Relaxed structures: R-3m RbErO2(0001) on I41/amd ZrSiO4(100)

4 cells of RbErO2(0001) on 1 of ZrSiO4(100), with [1-100] along [001]; the film is strained by +1.0% and −3.6% in the plane and +0.7% along its normal. The learned potential PET-MAD placed the film on the substrate, for up to three pairs of terminations. DFT then relaxed up to 6 Å on each side of the interface, with the rest of the substrate held and the rest of the film rigid, and the same atoms of each slab alone.

The interface (12 Er, 72 O, 12 Rb, 12 Si and 12 Zr atoms), relaxed in r2SCAN+rVV10:
120
Lattice="5.9897 0 0 0 6.6055 0 0 0 53.76" pbc="T T F"
O 4.749 3.301 6.574
O 5.731 6.604 6.573
O 3.387 1.187 7.618
O 1.107 2.111 7.617
Si 5.958 3.301 7.632
O 1.106 4.492 7.616
O 3.385 5.413 7.616
Si 4.524 6.603 7.632
Zr 3.065 3.301 7.794
Zr 1.425 6.603 7.793
O 4.981 3.302 8.98
O 5.503 6.604 8.98
O 2.592 3.302 9.83
O 1.899 6.604 9.831
Zr 5.971 0 11.044
Si 1.505 3.302 11.047
Zr 4.512 3.303 11.043
Si 2.987 6.604 11.047
O 4.055 1.22 11.05
O 0.436 2.082 11.051
O 0.436 4.522 11.052
O 4.056 5.385 11.052
O 1.922 0 12.265
O 2.571 3.303 12.265
O 5.565 0 13.132
O 4.917 3.303 13.132
Zr 1.497 0 14.35
Si 4.492 0 14.35
O 3.419 1.218 14.35
O 1.073 2.085 14.35
Si 0 3.303 14.35
Zr 2.995 3.303 14.35
O 1.073 4.521 14.35
O 3.419 5.387 14.35
O 5.565 0 15.568
O 4.917 3.303 15.568
O 1.922 0 16.435
O 2.571 3.303 16.435
Zr 0 0 17.653
Si 2.995 0 17.653
O 4.068 1.218 17.653
O 0.424 2.085 17.653
Si 1.497 3.303 17.653
Zr 4.492 3.303 17.653
O 0.424 4.521 17.653
O 4.068 5.387 17.653
O 1.922 0 18.871
O 2.571 3.303 18.871
O 5.565 0 19.737
O 4.917 3.303 19.737
Zr 1.515 0 20.957
Si 4.498 0 20.955
O 3.43 1.221 20.957
O 1.06 2.082 20.958
Zr 2.975 3.302 20.957
Si 5.981 3.302 20.956
O 1.06 4.523 20.958
O 3.43 5.384 20.957
O 5.583 -0.001 22.175
O 4.896 3.302 22.176
O 2.507 3.302 23.033
O 1.98 6.604 23.033
Zr 4.435 3.301 24.217
Zr 0.051 6.604 24.215
O 4.098 1.189 24.392
O 0.389 2.111 24.393
Si 1.524 3.301 24.363
O 0.389 4.492 24.393
O 4.098 5.414 24.391
Si 2.963 6.604 24.363
O 2.712 3.301 25.452
O 1.774 6.604 25.451
Rb 2.175 1.645 28.018
Rb 2.169 4.948 28.018
O 3.231 3.296 29.893
O 3.231 6.598 29.888
O 0.35 1.645 29.961
O 0.349 4.946 29.962
Er 4.33 1.644 30.963
Er 4.33 4.946 30.963
Er 1.306 3.295 31.103
Er 1.306 6.598 31.102
O 2.349 1.643 32.222
O 5.289 3.295 32.174
O 2.349 4.947 32.222
O 5.29 6.598 32.173
Rb 0.353 1.643 34.289
Rb 3.348 3.295 34.289
Rb 0.353 4.946 34.289
Rb 3.348 6.598 34.289
O 4.333 1.645 36.397
O 1.338 3.296 36.397
O 4.333 4.947 36.397
O 1.338 6.599 36.397
Er 2.35 1.644 37.545
Er 5.345 3.295 37.545
Er 2.35 4.947 37.545
Er 5.345 6.598 37.545
O 0.367 1.644 38.694
O 3.362 3.296 38.694
O 0.367 4.947 38.694
O 3.362 6.598 38.694
Rb 4.346 1.643 40.802
Rb 1.351 3.295 40.802
Rb 4.346 4.946 40.802
Rb 1.351 6.598 40.802
O 2.345 1.643 42.857
O 5.408 3.295 42.906
O 2.345 4.946 42.857
O 5.408 6.598 42.906
Er 3.4 3.294 44.001
Er 3.4 6.597 44.001
Er 0.378 1.643 44.16
Er 0.378 4.946 44.16
O 4.352 1.643 45.177
O 4.352 4.946 45.177
O 1.481 3.295 45.27
O 1.481 6.598 45.27
Rb 2.562 1.644 47.119
Rb 2.562 4.946 47.119

The strained slab of R-3m RbErO2(0001) alone (12 Er, 24 O and 12 Rb atoms), relaxed in r2SCAN+rVV10:
48
Lattice="5.9897 0 0 0 6.6055 0 0 0 33.6" pbc="T T F"
Rb 2.124 1.639 7.335
Rb 2.133 4.941 7.335
O 3.206 3.29 9.111
O 3.206 6.593 9.111
O 0.341 1.639 9.21
O 0.342 4.942 9.208
Er 4.317 1.639 10.211
Er 4.318 4.942 10.212
Er 1.288 3.291 10.372
Er 1.288 6.593 10.372
O 5.269 3.291 11.414
O 5.269 6.593 11.414
O 2.344 1.639 11.467
O 2.344 4.942 11.467
Rb 0.345 1.64 13.545
Rb 3.34 3.292 13.545
Rb 0.345 4.943 13.545
Rb 3.34 6.594 13.545
O 4.325 1.641 15.654
O 1.33 3.293 15.654
O 4.325 4.944 15.654
O 1.33 6.595 15.654
Er 2.342 1.641 16.802
Er 5.337 3.292 16.802
Er 2.342 4.944 16.802
Er 5.337 6.595 16.802
O 0.359 1.641 17.95
O 3.354 3.292 17.95
O 0.359 4.944 17.95
O 3.354 6.595 17.95
Rb 4.338 1.64 20.058
Rb 1.343 3.292 20.058
Rb 4.338 4.943 20.058
Rb 1.343 6.594 20.058
O 2.337 1.64 22.113
O 2.337 4.943 22.113
O 5.4 3.292 22.162
O 5.4 6.594 22.162
Er 3.392 3.291 23.258
Er 3.392 6.593 23.258
Er 0.37 1.64 23.416
Er 0.37 4.943 23.416
O 4.344 1.64 24.433
O 4.344 4.943 24.433
O 1.473 3.292 24.526
O 1.473 6.594 24.526
Rb 2.554 1.64 26.375
Rb 2.554 4.943 26.375
